Relaxed structures: Ca2LaCP

Biaxial strain was applied to Ca2LaCP in the (001) plane. Positive strain is tensile. Indices refer to the conventional cell of the ordered crystal (P4mm). The atoms and the rest of the lattice relaxed, so that the only stress is the imposed one.

Ca2LaCP (P4mm), relaxed in r2SCAN (VASP):
{"group": "P4mm", "cell": {"a": 4.615, "c": 6.015}, "sites": [["C", "1b", 0.5, 0.5, 0.5881], ["Ca", "2c", 0, 0.5, 0.4459], ["La", "1b", 0.5, 0.5, 0.9617], ["P", "1a", 0, 0, 0.1235]]}

Ca2LaCP (P4mm), relaxed in PBEsol (GPAW):
{"group": "P4mm", "cell": {"a": 4.574, "c": 5.878}, "sites": [["C", "1b", 0.5, 0.5, 0.5848], ["Ca", "2c", 0, 0.5, 0.4488], ["La", "1b", 0.5, 0.5, 0.9673], ["P", "1a", 0, 0, 0.1155]]}

Ca2LaCP (P4mm), -1.5% biaxial strain in the (001) plane, relaxed in r2SCAN (VASP):
{"group": "P4mm", "cell": {"a": 4.546, "c": 6.111}, "sites": [["C", "1b", 0.5, 0.5, 0.5925], ["Ca", "2c", 0, 0.5, 0.4442], ["La", "1b", 0.5, 0.5, 0.96], ["P", "1a", 0, 0, 0.1243]]}

Ca2LaCP (P4mm), -1.5% biaxial strain in the (001) plane, relaxed in PBEsol (GPAW):
{"group": "P4mm", "cell": {"a": 4.507, "c": 5.982}, "sites": [["C", "1b", 0.5, 0.5, 0.59], ["Ca", "2c", 0, 0.5, 0.4465], ["La", "1b", 0.5, 0.5, 0.9651], ["P", "1a", 0, 0, 0.1171]]}

Ca2LaCP (P4mm), -0.75% biaxial strain in the (001) plane, relaxed in r2SCAN (VASP):
{"group": "P4mm", "cell": {"a": 4.58, "c": 6.063}, "sites": [["C", "1b", 0.5, 0.5, 0.5903], ["Ca", "2c", 0, 0.5, 0.445], ["La", "1b", 0.5, 0.5, 0.9609], ["P", "1a", 0, 0, 0.1239]]}

Ca2LaCP (P4mm), -0.75% biaxial strain in the (001) plane, relaxed in PBEsol (GPAW):
{"group": "P4mm", "cell": {"a": 4.541, "c": 5.93}, "sites": [["C", "1b", 0.5, 0.5, 0.5875], ["Ca", "2c", 0, 0.5, 0.4476], ["La", "1b", 0.5, 0.5, 0.9662], ["P", "1a", 0, 0, 0.1163]]}

Ca2LaCP (P4mm), +0.75% biaxial strain in the (001) plane, relaxed in r2SCAN (VASP):
{"group": "P4mm", "cell": {"a": 4.65, "c": 5.965}, "sites": [["C", "1b", 0.5, 0.5, 0.5856], ["Ca", "2c", 0, 0.5, 0.4469], ["La", "1b", 0.5, 0.5, 0.9627], ["P", "1a", 0, 0, 0.123]]}

Ca2LaCP (P4mm), +0.75% biaxial strain in the (001) plane, relaxed in PBEsol (GPAW):
{"group": "P4mm", "cell": {"a": 4.61, "c": 5.81}, "sites": [["C", "1b", 0.5, 0.5, 0.5815], ["Ca", "2c", 0, 0.5, 0.4504], ["La", "1b", 0.5, 0.5, 0.9689], ["P", "1a", 0, 0, 0.1138]]}

Ca2LaCP (P4mm), +1.5% biaxial strain in the (001) plane, relaxed in r2SCAN (VASP):
{"group": "P4mm", "cell": {"a": 4.684, "c": 5.913}, "sites": [["C", "1b", 0.5, 0.5, 0.583], ["Ca", "2c", 0, 0.5, 0.448], ["La", "1b", 0.5, 0.5, 0.9638], ["P", "1a", 0, 0, 0.1224]]}

Ca2LaCP (P4mm), +1.5% biaxial strain in the (001) plane, relaxed in PBEsol (GPAW):
{"group": "P4mm", "cell": {"a": 4.644, "c": 5.741}, "sites": [["C", "1b", 0.5, 0.5, 0.578], ["Ca", "2c", 0, 0.5, 0.4523], ["La", "1b", 0.5, 0.5, 0.9707], ["P", "1a", 0, 0, 0.1119]]}

Ca2LaCP (P4mm), +1.5% biaxial strain in the (001) plane, other dimensions held, relaxed in r2SCAN (VASP):
{"group": "P4mm", "cell": {"a": 4.684, "c": 6.016}, "sites": [["C", "1b", 0.5, 0.5, 0.5859], ["Ca", "2c", 0, 0.5, 0.4463], ["La", "1b", 0.5, 0.5, 0.9605], ["P", "1a", 0, 0, 0.1262]]}

Ca2LaCP (P4mm), +1.5% biaxial strain in the (001) plane, other dimensions held, relaxed in PBEsol (GPAW):
{"group": "P4mm", "cell": {"a": 4.644, "c": 5.872}, "sites": [["C", "1b", 0.5, 0.5, 0.582], ["Ca", "2c", 0, 0.5, 0.4496], ["La", "1b", 0.5, 0.5, 0.9664], ["P", "1a", 0, 0, 0.1177]]}
